Relaxed structures from a DFT study of an O vacancy near the interface of amorphous Al2O3 on bixbyite In2O3(001)

They can include metastable forms and reference structures, such as a clean host or a free molecule. Learned potentials proposed many of the starting structures, and made any amorphous part.

A periodic cell (Al44In48O137), relaxed in HSE06:
229
Lattice="10.1571 0 0 0 10.1571 0 0 0 26.5713" pbc="T T T"
O 6.447 4.033 0.161
O 1.939 4.512 0.228
O 3.851 9.558 0.298
In 2.704 7.816 0.931
In 7.865 2.709 1.113
In 0.092 4.971 1.077
In 7.623 7.781 1.133
In 0.217 9.858 1.075
In 5.297 0.598 1.238
In 2.713 2.852 1.258
In 5.368 5.478 1.274
O 9.315 1.263 2.098
O 1.205 6.464 2.124
O 6.314 9.118 2.12
O 4.199 4.091 2.247
O 4.02 6.836 2.326
O 1.729 9.194 2.405
O 3.666 1.375 2.535
O 8.739 4.151 2.477
O 6.812 6.376 2.526
O 9.083 8.688 2.468
O 6.496 1.757 2.622
O 1.369 3.678 2.687
In 7.827 0.149 3.322
In 2.66 5.288 3.321
In 0.489 7.782 3.643
In 9.979 2.698 3.681
In 5.533 7.795 3.671
In 4.918 2.708 3.764
In 2.67 0.181 3.987
In 7.799 5.247 4.061
O 1.352 1.725 4.828
O 6.446 3.704 4.825
O 9.115 6.83 4.801
O 4.011 8.751 4.757
O 6.796 9.213 4.849
O 8.748 1.296 4.863
O 3.66 4.162 4.91
O 1.732 6.387 4.877
O 6.325 6.459 5.232
O 1.258 9.136 5.198
O 4.102 1.357 5.269
O 9.208 4.056 5.256
In 0.157 0.516 6.219
In 2.688 2.726 6.227
In 7.779 2.716 6.23
In 5.223 4.922 6.242
In 0.16 5.607 6.223
In 2.675 7.802 6.217
In 7.76 7.799 6.21
In 5.23 9.988 6.209
O 6.344 1.379 7.178
O 1.271 4.069 7.204
O 4.097 6.458 7.196
O 9.186 9.139 7.171
O 3.646 9.224 7.543
O 1.719 1.3 7.581
O 9.12 1.744 7.633
O 6.799 4.141 7.556
O 8.733 6.379 7.552
O 1.337 6.835 7.64
O 6.41 8.771 7.617
O 4.029 3.683 7.672
In 7.757 0.183 8.4
In 2.682 5.26 8.434
In 0.501 2.719 8.763
In 5.572 2.719 8.776
In 4.865 7.809 8.751
In 9.949 7.799 8.761
In 2.676 0.179 9.107
In 7.771 5.259 9.092
O 6.413 6.835 9.831
O 6.792 1.299 9.934
O 4.017 1.742 9.929
O 9.116 3.675 9.868
O 1.328 8.771 9.887
O 8.723 9.223 9.926
O 1.71 4.14 9.979
O 3.635 6.4 9.958
O 6.37 4.078 10.298
O 9.193 6.444 10.325
O 4.083 9.164 10.312
O 1.252 1.374 10.351
In 5.194 0.541 11.322
In 2.68 2.693 11.346
In 7.78 2.723 11.281
In 0.138 4.888 11.304
In 5.245 5.614 11.277
In 2.681 7.83 11.302
In 7.722 7.802 11.274
In 0.117 10.009 11.301
O 4.133 4.046 12.168
O 6.289 9.148 12.22
O 9.17 1.377 12.376
O 1.235 6.434 12.351
O 6.416 1.818 12.63
O 8.751 4.126 12.634
O 6.796 6.373 12.597
O 9.091 8.779 12.626
O 1.353 3.655 12.746
O 4.025 6.878 12.679
O 1.675 9.196 12.655
O 3.619 1.31 12.84
In 7.668 0.132 13.431
In 2.737 5.273 13.39
In 0.382 7.752 13.787
In 4.917 2.726 13.86
In 9.992 2.727 13.914
In 5.518 7.738 13.927
In 7.865 5.304 14.149
In 2.562 0.056 14.281
O 3.822 4.237 14.813
O 8.912 6.978 14.853
O 6.983 8.944 14.871
O 4.166 9.041 14.978
O 1.05 1.396 15.073
O 6.714 3.555 15.09
O 8.669 1.11 15.204
O 5.796 1.232 15.207
O 6.11 6.127 15.246
O 9.338 4.153 15.326
O 2.148 6.261 15.258
O 1.101 8.888 15.43
Al 7.246 1.985 15.799
Al 7.995 8.056 15.944
Al 4.775 0.121 16.087
Al 10.136 0.155 16.088
O 3.332 1.141 16.244
Al 6.016 4.72 16.254
Al 3.052 4.903 16.291
O 1.594 3.844 16.418
Al 1.911 2.066 16.724
Al 0.047 4.748 16.72
Al 1.669 7.268 16.674
O 9.137 9.039 16.915
O 4.625 4.063 17.126
O 0.104 6.479 17.191
O 7.449 4.857 17.397
O 7.057 7.59 17.357
O 0.635 1.048 17.528
O 7.294 2.041 17.569
O 2.853 6.097 17.646
O 5.563 9.883 17.589
O 1.457 8.471 18.026
O 9.754 3.915 18.314
Al 7.985 3.459 18.419
Al 7.579 6.304 18.398
Al 9.857 8.115 18.354
O 2.445 2.745 18.465
Al 4.165 3.169 18.573
Al 5.848 8.283 18.577
Al 6.492 0.799 18.734
O 4.136 7.982 18.983
Al 0.754 0.68 19.27
O 5.008 1.793 19.414
Al 1.089 3.557 19.351
Al 3.385 6.212 19.396
O 6.197 6.571 19.395
O 8.891 6.931 19.444
Al 2.586 8.686 19.363
O 6.814 9.388 19.599
O 9.732 9.515 19.6
O 6.926 3.884 19.734
O 4.28 4.543 19.657
O 2.441 0.231 19.785
O 7.703 1.422 20.065
O 0.284 2.167 20.159
O 1.877 4.828 20.275
O 2.108 7.284 20.3
Al 5.931 5.29 20.595
Al 8.237 9.815 20.654
Al 3.896 0.964 20.849
Al 6.456 2.54 20.931
O 4.292 6.245 21.202
Al 8.561 6.761 21.248
Al 3.666 4.216 21.412
Al 9.234 2.249 21.547
O 3.083 2.46 21.505
Al 1.66 6.122 21.633
O 7.294 5.666 21.74
O 5.509 1.204 21.773
O 5.431 3.934 21.794
O 7.908 8.355 21.792
O 3.717 9.47 21.82
O 9.179 0.522 22.012
O 10.047 6.089 21.989
O 7.736 2.93 22.117
Al 3.996 7.699 22.189
O 0.135 3.353 22.502
O 2.483 4.631 22.709
Al 1.817 2.81 22.803
O 2.429 7.262 22.868
O 1.524 0.942 22.988
Al 6.931 4.235 23.081
Al 6.964 8.294 23.335
Al 0.015 0.093 23.396
Al 9.963 4.936 23.393
Al 2.871 9.967 23.351
Al 5.697 1.161 23.513
O 5.254 7.71 23.469
O 0.161 8.592 23.946
O 6.9 10.013 23.994
O 4.083 0.814 24.179
O 6.112 2.721 24.172
O 8.434 4.674 24.161
O 6.131 5.365 24.217
O 7.99 7.389 24.424
Al 1.851 7.827 24.517
O 1.649 3.118 24.589
O 0.856 5.856 24.562
O 9.487 1.059 24.782
Al 4.845 6.405 24.892
Al 2.28 4.816 25.089
Al 7.523 5.826 25.248
O 4.067 4.671 25.273
Al 7.934 0.343 25.38
Al 9.509 7.775 25.379
Al 5.256 3.375 25.55
O 3.208 6.989 25.478
Al 0.449 2.261 25.576
Al 3.235 0.636 25.792
O 6.063 6.753 26.292
O 0.952 8.173 26.276
O 8.648 9.147 26.305
O 4.213 2.107 26.426
O 1.585 1.203 26.537
O 6.965 1.161 26.536
O 8.831 6.367 26.539
O 9.577 3.238 26.561

A periodic cell (Al44In48O137, charge +1, net moment 1 μB), relaxed in HSE06:
229
Lattice="10.1571 0 0 0 10.1571 0 0 0 26.5713" pbc="T T T"
O 1.888 4.411 0.115
O 6.514 4.073 0.153
O 3.823 9.596 0.262
In 2.691 7.827 0.889
In 7.856 2.709 1.149
In 0.106 4.948 1.053
In 0.198 9.849 1.124
In 5.348 5.487 1.249
In 7.616 7.759 1.161
In 5.288 0.581 1.265
In 2.725 2.9 1.288
O 9.303 1.263 2.115
O 1.215 6.453 2.092
O 6.308 9.112 2.126
O 4.21 4.105 2.257
O 4.011 6.853 2.288
O 1.732 9.175 2.393
O 3.655 1.384 2.521
O 8.752 4.158 2.476
O 6.794 6.364 2.527
O 9.079 8.676 2.475
O 6.485 1.754 2.634
O 1.364 3.707 2.679
In 7.823 0.152 3.347
In 2.669 5.312 3.332
In 0.497 7.765 3.643
In 9.982 2.714 3.696
In 5.526 7.789 3.68
In 4.92 2.717 3.781
In 2.668 0.183 3.989
In 7.801 5.25 4.065
O 1.358 1.736 4.821
O 6.451 3.71 4.83
O 9.116 6.832 4.799
O 4.007 8.755 4.75
O 8.752 1.306 4.869
O 3.662 4.171 4.91
O 1.733 6.399 4.874
O 6.792 9.213 4.85
O 6.327 6.465 5.232
O 1.257 9.143 5.187
O 4.1 1.36 5.26
O 9.212 4.063 5.26
In 0.162 0.523 6.224
In 2.691 2.735 6.233
In 7.784 2.726 6.242
In 0.16 5.614 6.234
In 2.675 7.816 6.224
In 7.764 7.805 6.216
In 5.232 9.997 6.214
In 5.228 4.932 6.252
O 6.345 1.389 7.176
O 1.277 4.079 7.209
O 4.099 6.47 7.196
O 9.191 9.147 7.17
O 3.65 9.236 7.54
O 1.724 1.31 7.578
O 9.128 1.754 7.637
O 6.805 4.154 7.561
O 8.738 6.389 7.554
O 1.341 6.845 7.639
O 6.414 8.78 7.616
O 4.035 3.692 7.671
In 7.763 0.193 8.401
In 2.69 5.272 8.44
In 0.507 2.73 8.768
In 5.58 2.733 8.781
In 4.872 7.82 8.754
In 9.956 7.812 8.765
In 2.683 0.194 9.109
In 7.779 5.273 9.099
O 6.422 6.849 9.834
O 6.803 1.316 9.93
O 4.025 1.759 9.934
O 9.128 3.693 9.875
O 1.337 8.785 9.886
O 8.732 9.236 9.928
O 1.719 4.153 9.987
O 3.645 6.411 9.963
O 6.379 4.092 10.306
O 9.204 6.458 10.329
O 4.091 9.179 10.309
O 1.261 1.39 10.352
In 5.208 0.555 11.313
In 2.687 2.71 11.35
In 7.799 2.74 11.28
In 0.154 4.908 11.311
In 5.26 5.633 11.282
In 2.69 7.845 11.299
In 7.732 7.814 11.276
In 0.124 10.024 11.298
O 4.142 4.067 12.182
O 6.297 9.163 12.216
O 9.188 1.396 12.38
O 1.252 6.45 12.354
O 6.43 1.833 12.614
O 6.812 6.386 12.606
O 9.099 8.794 12.63
O 8.779 4.141 12.651
O 4.035 6.9 12.684
O 1.682 9.216 12.652
O 3.627 1.339 12.849
O 1.383 3.677 12.772
In 7.68 0.155 13.419
In 2.757 5.296 13.405
In 4.942 2.765 13.83
In 0.392 7.767 13.78
In 10.009 2.748 13.924
In 5.524 7.764 13.919
In 7.892 5.32 14.162
In 2.558 0.085 14.268
O 3.944 4.343 14.843
O 8.939 6.986 14.874
O 6.983 8.972 14.857
O 4.167 9.09 14.981
O 1.066 1.42 15.095
O 6.742 3.583 15.067
O 8.682 1.123 15.202
O 5.81 1.289 15.183
O 6.153 6.176 15.264
O 2.129 6.264 15.261
O 9.37 4.158 15.369
O 1.113 8.905 15.425
Al 7.27 2.017 15.792
Al 7.983 8.065 15.917
Al 4.774 0.2 16.052
Al 10.136 0.167 16.088
Al 5.969 4.722 16.202
O 3.343 1.198 16.294
Al 3.095 4.949 16.305
O 1.649 3.883 16.457
Al 1.706 7.318 16.654
Al 1.903 2.091 16.755
Al 0.089 4.766 16.754
O 9.125 9.038 16.899
O 4.633 4.058 17.169
O 0.172 6.494 17.244
O 7.028 7.632 17.343
O 7.429 4.865 17.37
O 0.613 1.065 17.539
O 5.627 9.992 17.523
O 7.34 2.071 17.569
O 3.038 6.219 17.6
O 1.428 8.527 17.988
Al 9.828 8.087 18.312
Al 7.996 3.507 18.407
O 9.777 3.949 18.37
Al 7.429 6.299 18.366
Al 5.855 8.438 18.446
O 2.407 2.756 18.529
Al 4.133 3.167 18.596
Al 6.526 0.857 18.721
O 4.189 8.188 18.942
O 5.917 6.439 19.219
Al 0.723 0.656 19.269
Al 3.826 6.372 19.279
Al 2.573 8.701 19.286
O 5.001 1.785 19.425
O 8.743 6.923 19.415
Al 1.071 3.529 19.459
O 6.817 9.4 19.559
O 9.715 9.469 19.609
O 6.902 3.866 19.725
O 4.183 4.521 19.711
O 2.409 0.213 19.794
O 7.684 1.408 20.095
O 2.203 7.207 20.117
O 0.241 2.121 20.193
O 1.791 4.655 20.628
Al 5.881 5.22 20.587
Al 8.213 9.811 20.645
Al 3.897 0.929 20.803
Al 6.442 2.516 20.949
O 4.377 6.285 21.18
Al 8.481 6.774 21.22
Al 1.548 6.251 21.414
O 3.046 2.353 21.502
Al 3.588 4.14 21.472
Al 9.23 2.224 21.591
O 7.231 5.674 21.694
O 5.482 1.168 21.795
O 5.408 3.892 21.791
O 7.851 8.361 21.788
O 3.721 9.406 21.79
O 9.993 6.123 21.935
O 9.141 0.492 22.032
O 7.737 2.943 22.123
Al 4.016 7.651 22.188
O 0.177 3.296 22.571
O 2.382 7.191 22.756
Al 1.859 2.678 22.866
O 1.496 0.794 23.004
Al 6.894 4.239 23.065
O 2.769 4.325 23.056
Al 9.947 4.912 23.325
Al 6.93 8.306 23.345
Al 2.864 9.891 23.259
Al 10.117 0.015 23.401
Al 5.625 1.131 23.54
O 5.234 7.712 23.486
O 0.185 8.509 23.929
O 6.848 10.009 24.023
O 8.421 4.71 24.11
O 3.99 0.695 24.213
O 6.042 2.699 24.173
O 6.105 5.351 24.222
O 7.968 7.411 24.425
O 0.955 5.721 24.456
Al 1.724 7.459 24.468
O 1.699 2.843 24.654
O 9.455 0.991 24.784
Al 2.367 4.551 24.942
Al 4.849 6.43 24.921
Al 7.514 5.822 25.251
Al 7.885 0.345 25.405
O 3.241 7.11 25.393
Al 9.45 7.818 25.416
O 4.11 4.736 25.471
Al 0.407 2.173 25.624
Al 5.303 3.418 25.579
Al 3.233 0.761 25.863
O 0.937 8.07 26.216
O 6.079 6.778 26.289
O 8.628 9.164 26.336
O 4.217 2.161 26.431
O 6.924 1.179 26.547
O 9.538 3.202 26.546
O 8.832 6.365 26.516
O 1.544 1.099 26.561

A periodic cell (Al88In96O275, charge +2), relaxed in HSE06:
459
Lattice="10.1571 10.1571 0 -10.1571 10.1571 0 0 0 26.5713" pbc="T T T"
O -0.574 13.387 0.007
O -3.649 4.06 0.156
O 1.932 4.443 0.242
O 3.798 9.562 0.229
O -3.748 14.168 0.166
O 1.93 14.672 0.253
O -6.295 9.518 0.36
In -7.488 7.805 0.959
In 2.703 7.815 0.984
In -2.28 2.692 1.117
In 0.096 4.928 1.138
In 7.609 7.773 1.149
In 0.206 9.896 1.131
In -2.304 12.877 1.137
In 0.08 15.135 1.1
In 0.197 20.01 1.069
In -2.54 7.781 1.179
In 5.295 10.728 1.244
In 2.705 2.775 1.273
In -4.785 5.477 1.283
In 5.364 5.463 1.29
In -4.873 10.75 1.259
In 2.728 13.051 1.299
O -0.85 1.262 2.089
O 1.209 6.455 2.12
O -3.838 9.12 2.143
O 6.279 9.097 2.114
O -0.846 11.439 2.12
O 1.2 16.619 2.145
O -5.979 14.228 2.239
O -6.144 6.824 2.335
O 4.016 6.827 2.335
O 4.222 14.243 2.26
O -8.455 9.201 2.409
O 1.73 9.195 2.398
O -1.427 4.138 2.486
O -3.345 6.369 2.538
O -1.065 8.695 2.482
O 3.656 11.518 2.507
O -1.423 14.316 2.483
O -3.355 16.524 2.533
O -1.097 18.845 2.47
O -6.494 11.513 2.562
O -3.667 11.913 2.636
O 6.49 11.894 2.618
O 1.353 3.66 2.681
O 1.369 13.843 2.709
In 2.659 5.26 3.335
In 7.821 10.298 3.334
In -2.343 10.312 3.352
In 2.664 15.455 3.353
In -0.185 2.684 3.705
In -4.633 7.789 3.691
In 0.485 7.766 3.663
In 5.527 7.782 3.692
In -0.18 12.865 3.709
In 0.473 17.941 3.658
In -5.245 12.86 3.782
In 4.926 12.854 3.775
In -7.496 10.325 4.009
In 2.669 10.337 4.002
In -2.364 5.238 4.08
In -2.366 15.402 4.078
O 1.349 1.718 4.837
O -1.048 6.82 4.803
O -6.156 8.744 4.764
O 4 8.746 4.755
O 6.786 9.204 4.847
O 1.353 11.875 4.83
O -3.715 13.858 4.833
O 6.447 13.851 4.828
O -1.053 16.984 4.805
O 3.657 4.152 4.915
O 1.728 6.377 4.873
O -3.367 9.206 4.862
O 8.744 11.444 4.865
O -1.409 11.454 4.874
O 3.661 14.309 4.911
O 1.721 16.546 4.89
O -3.836 6.452 5.237
O 6.318 6.453 5.24
O -8.908 9.129 5.207
O 1.254 9.129 5.192
O -0.951 4.047 5.262
O -6.06 11.507 5.281
O 4.099 11.506 5.256
O -0.955 14.211 5.264
In 0.153 0.508 6.233
In -2.381 2.709 6.241
In 2.686 2.716 6.242
In 0.156 5.598 6.235
In -7.49 7.798 6.233
In -2.401 7.793 6.222
In 2.671 7.794 6.223
In 7.754 7.793 6.222
In -4.932 9.985 6.224
In 5.223 9.981 6.217
In 0.156 10.665 6.229
In -2.383 12.87 6.245
In 2.684 12.878 6.235
In 0.154 15.761 6.238
In -4.938 15.072 6.257
In 5.22 15.073 6.252
O 1.27 4.063 7.21
O -6.065 6.453 7.197
O 4.091 6.454 7.2
O -0.97 9.132 7.175
O -3.815 11.532 7.183
O 6.336 11.529 7.173
O 1.267 14.218 7.206
O -0.978 19.288 7.175
O -6.516 9.219 7.548
O 3.639 9.219 7.543
O -1.041 1.735 7.635
O -3.362 4.136 7.554
O -1.425 6.373 7.551
O 1.335 6.831 7.64
O -3.749 8.767 7.622
O 6.401 8.763 7.618
O -8.443 11.45 7.587
O 1.718 11.448 7.581
O -1.038 11.894 7.637
O -3.362 14.294 7.563
O -1.43 16.529 7.556
O -6.131 13.836 7.677
O 4.024 13.833 7.67
O 1.331 16.985 7.65
In 2.68 5.254 8.443
In -2.4 10.334 8.407
In 7.752 10.331 8.401
In 2.678 15.41 8.438
In 0.497 2.713 8.769
In -5.294 7.803 8.754
In -0.206 7.795 8.766
In 4.858 7.803 8.759
In -4.587 12.87 8.783
In 0.497 12.867 8.768
In 5.565 12.869 8.775
In -0.215 17.949 8.769
In -2.387 5.255 9.091
In -7.484 10.332 9.114
In 2.67 10.327 9.113
In -2.391 15.411 9.1
O -3.74 6.832 9.825
O 6.407 6.828 9.836
O -1.043 3.676 9.857
O 1.328 8.76 9.903
O -1.429 9.22 9.932
O 8.716 9.216 9.929
O 6.786 11.449 9.924
O -3.365 11.45 9.935
O -6.141 11.894 9.932
O 4.01 11.892 9.927
O -1.044 13.826 9.87
O 1.322 18.925 9.888
O 1.709 4.135 9.986
O 3.631 6.391 9.969
O 1.705 14.288 9.982
O 3.632 16.551 9.955
O -3.796 4.074 10.29
O -0.956 6.442 10.322
O -6.077 9.159 10.314
O 4.074 9.154 10.318
O -3.791 14.227 10.306
O -0.97 16.595 10.331
O 1.248 1.37 10.357
O 1.246 11.52 10.355
In -2.379 2.721 11.262
In 2.68 2.688 11.346
In 0.145 4.893 11.304
In -4.912 5.614 11.266
In 5.242 5.605 11.282
In -7.482 7.827 11.296
In -2.423 7.796 11.271
In 2.675 7.818 11.315
In 7.715 7.794 11.276
In 0.12 9.995 11.315
In -4.959 10.689 11.317
In 5.19 10.692 11.313
In 2.672 12.844 11.342
In -2.373 12.871 11.281
In 0.136 15.04 11.304
In 0.11 20.158 11.299
O -3.861 9.139 12.214
O 6.277 9.14 12.22
O -6.025 14.195 12.187
O 4.127 14.203 12.162
O 1.23 16.587 12.344
O -0.997 1.369 12.367
O 1.237 6.427 12.378
O -0.98 11.527 12.383
O -1.408 4.124 12.603
O -3.356 6.371 12.579
O -1.053 8.764 12.645
O -3.733 11.958 12.625
O 6.412 11.975 12.606
O -1.4 14.274 12.635
O -3.366 16.522 12.604
O -1.079 18.933 12.632
O -6.136 6.877 12.667
O 4.02 6.869 12.692
O -8.494 9.188 12.656
O 1.67 9.181 12.688
O 1.372 3.653 12.759
O -6.538 11.461 12.838
O 3.61 11.471 12.839
O 1.362 13.811 12.759
In 2.745 5.264 13.412
In -2.477 10.28 13.424
In 7.652 10.289 13.42
In 2.736 15.439 13.381
In 0.401 7.743 13.834
In -5.231 12.871 13.841
In 4.915 12.906 13.817
In 0.37 17.899 13.778
In -0.173 2.72 13.877
In 5.511 7.734 13.921
In -4.64 7.753 13.898
In -0.161 12.879 13.914
In -2.284 5.319 14.121
In -2.288 15.451 14.146
In -7.602 10.206 14.268
In 2.562 10.219 14.278
O 3.931 4.297 14.844
O 3.879 14.466 14.815
O -1.246 6.985 14.873
O -3.185 8.963 14.873
O 6.958 8.952 14.873
O -1.252 17.126 14.859
O -6.001 9.028 14.962
O 4.162 9.048 14.986
O 1.03 1.389 15.056
O -3.445 3.573 15.059
O 1.043 11.534 15.079
O -3.436 13.699 15.062
O -0.788 4.189 15.246
O -4.035 6.168 15.213
O -1.484 11.249 15.217
O 8.649 11.266 15.2
O -4.365 11.394 15.204
O 5.79 11.408 15.153
O 6.146 6.147 15.271
O 2.134 6.234 15.289
O -0.82 14.299 15.332
O 2.096 16.41 15.254
O 1.08 19.03 15.435
O 1.157 8.863 15.516
Al -2.907 12.134 15.789
Al 7.229 12.157 15.765
Al 7.957 8.035 15.926
Al -2.183 8.062 15.939
Al 4.767 10.324 16.041
Al -0.058 0.138 16.069
Al -5.384 10.269 16.059
Al -0.02 10.298 16.096
Al -4.212 4.743 16.173
O -6.835 11.282 16.202
O 3.338 11.338 16.233
Al -4.191 14.843 16.198
Al 3.088 4.916 16.298
Al 3.03 15.08 16.28
O 1.63 3.854 16.444
O 1.594 13.998 16.414
Al 0.061 4.766 16.646
Al 1.893 2.03 16.682
Al 1.738 7.279 16.723
Al 1.903 12.221 16.725
Al 0.046 14.909 16.717
Al 1.635 17.45 16.656
O -1.007 9.012 16.921
O -1.064 19.175 16.904
O 4.597 14.243 17.116
O 0.164 6.466 17.195
O -5.526 14.185 17.175
O 0.082 16.64 17.214
O -2.806 4.895 17.355
O -3.131 7.62 17.353
O 6.989 7.621 17.368
O -2.733 14.994 17.363
O 0.61 1.013 17.5
O 0.646 11.178 17.535
O 7.232 12.216 17.541
O 3.132 6.201 17.589
O -4.612 9.894 17.576
O 5.554 9.98 17.557
O -2.863 12.195 17.563
O 2.833 16.274 17.637
O 1.415 18.64 18.027
O -0.522 3.8 18.104
O 1.484 8.323 18.23
Al -2.261 3.501 18.336
O -0.402 14.071 18.317
Al -0.347 18.244 18.331
O 2.393 2.633 18.434
Al -2.643 6.314 18.375
Al -0.309 8.072 18.35
Al -2.173 13.62 18.396
Al -2.686 16.436 18.352
Al 5.83 8.457 18.47
O 2.438 12.907 18.475
Al -4.336 8.308 18.563
Al -6.075 13.27 18.568
Al 4.148 13.359 18.55
Al -3.67 10.956 18.71
Al 6.496 11.022 18.733
O -6.046 8.002 18.971
Al 0.932 3.464 19.125
O 4.187 8.083 19.056
Al 4.068 6.239 19.168
O 5.955 6.345 19.223
Al -9.421 10.791 19.237
Al -7.603 8.684 19.349
Al 0.736 10.812 19.271
O -4.001 6.594 19.398
O -1.314 6.919 19.425
O -5.174 11.929 19.396
O 4.99 11.983 19.406
Al 1.084 13.711 19.36
Al 3.396 16.403 19.373
O -1.402 17.077 19.424
Al 2.595 8.643 19.564
O -3.37 9.396 19.597
O 6.802 9.42 19.572
O -0.448 9.493 19.602
O 4.266 14.725 19.649
O -0.457 19.634 19.599
O -3.248 3.901 19.722
O 4.106 4.459 19.694
O -3.212 14.036 19.746
O 1.361 4.944 19.798
O -7.733 10.378 19.802
O 2.406 10.39 19.804
O -2.449 11.567 20.05
O 0.227 2.124 20.089
O 7.681 11.599 20.089
O 0.287 12.314 20.164
O 1.884 14.948 20.327
O 2.085 17.43 20.278
Al -4.265 5.303 20.583
Al -1.937 9.817 20.641
Al 8.219 9.814 20.654
Al -4.1 15.415 20.69
O 2.316 7.414 20.835
Al -6.221 11.139 20.787
Al 3.921 11.17 20.764
Al -3.634 12.676 20.933
Al 6.435 12.734 20.955
Al 1.435 5.9 21.182
O 4.476 6.212 21.214
O -5.899 6.275 21.206
Al -1.665 6.785 21.22
Al -1.542 16.946 21.252
Al 3.626 14.384 21.395
Al -0.983 2.243 21.467
Al 3.794 4.226 21.452
O -7.022 12.632 21.55
O 3.067 12.6 21.547
O 3.858 9.507 21.617
Al -0.867 12.394 21.567
Al 1.694 16.304 21.648
O -2.911 5.689 21.741
O -2.771 15.832 21.745
O -2.287 8.373 21.8
O 7.888 8.355 21.779
O -6.407 9.496 21.804
O -4.611 11.365 21.752
O 5.484 11.411 21.788
O -4.647 14.063 21.823
O 5.402 14.116 21.787
O -0.157 6.143 21.952
O -0.952 10.663 22.008
O 9.145 10.686 22.003
O -0.075 16.254 21.991
O -2.435 2.965 22.122
Al 3.893 7.683 22.075
O -2.364 13.074 22.122
Al -6.168 7.719 22.211
O 2.367 4.785 22.327
O 0.098 3.385 22.389
O 0.177 13.483 22.548
Al 1.751 2.82 22.69
O 2.507 14.818 22.743
O -8.686 11.127 22.912
Al 1.86 12.987 22.861
O 2.401 17.511 22.869
Al -3.218 4.287 23.051
Al 2.934 9.902 23.071
O 1.556 10.985 23.112
Al -7.232 10.177 23.208
Al -3.163 14.325 23.155
Al -0.173 4.944 23.32
Al -3.223 8.313 23.35
Al 6.914 8.259 23.316
Al -0.019 0.09 23.385
O 5.214 7.655 23.414
O 2.65 8.207 23.352
Al -0.018 10.22 23.419
Al -0.164 15.1 23.396
O -4.925 7.711 23.5
Al -4.433 11.34 23.493
Al 5.635 11.265 23.524
O 0.158 8.587 24.027
O -3.26 10.028 24.005
O 6.854 9.987 23.991
O 0.111 18.747 23.951
O -1.685 4.733 24.134
O -6.056 11.102 24.131
O -4.015 5.347 24.238
O 3.99 10.747 24.203
O 6.043 12.822 24.172
O -3.959 12.867 24.193
O -1.68 14.824 24.186
O -3.989 15.51 24.197
O 0.988 5.849 24.435
O -2.201 17.547 24.424
O 1.601 3.198 24.472
O -2.205 7.431 24.458
Al 1.762 17.888 24.549
O 1.704 13.28 24.628
O 0.872 16.03 24.559
Al 1.694 7.531 24.654
O -7.669 9.383 24.661
O -0.686 1.074 24.765
Al 4.857 6.368 24.85
O -0.687 11.236 24.77
Al -5.313 6.388 24.919
O 4.071 4.565 25.107
Al 2.331 15.046 25.145
Al 2.32 4.788 25.168
Al -2.624 5.832 25.268
O 4.107 14.816 25.337
Al -2.635 15.985 25.254
Al -0.741 7.867 25.441
Al 7.904 10.513 25.361
Al -2.243 10.552 25.394
Al -0.709 17.966 25.393
Al 0.456 2.286 25.541
O 3.173 6.824 25.52
O 3.145 17.023 25.473
Al 0.449 12.434 25.567
Al -4.909 13.45 25.56
Al 5.315 13.551 25.563
Al -6.936 10.663 25.755
Al 3.27 10.925 25.85
O 6.023 6.723 26.279
O -4.101 6.758 26.304
O 0.97 8.127 26.267
O 8.602 9.168 26.308
O 0.872 18.262 26.327
O -1.511 9.219 26.357
O -5.953 12.202 26.433
O 4.239 12.302 26.434
O -0.58 3.255 26.538
O -1.314 6.406 26.538
O -3.216 11.347 26.549
O 1.582 11.316 26.469
O 6.933 11.332 26.521
O -8.571 11.38 26.498
O -1.361 16.523 26.544
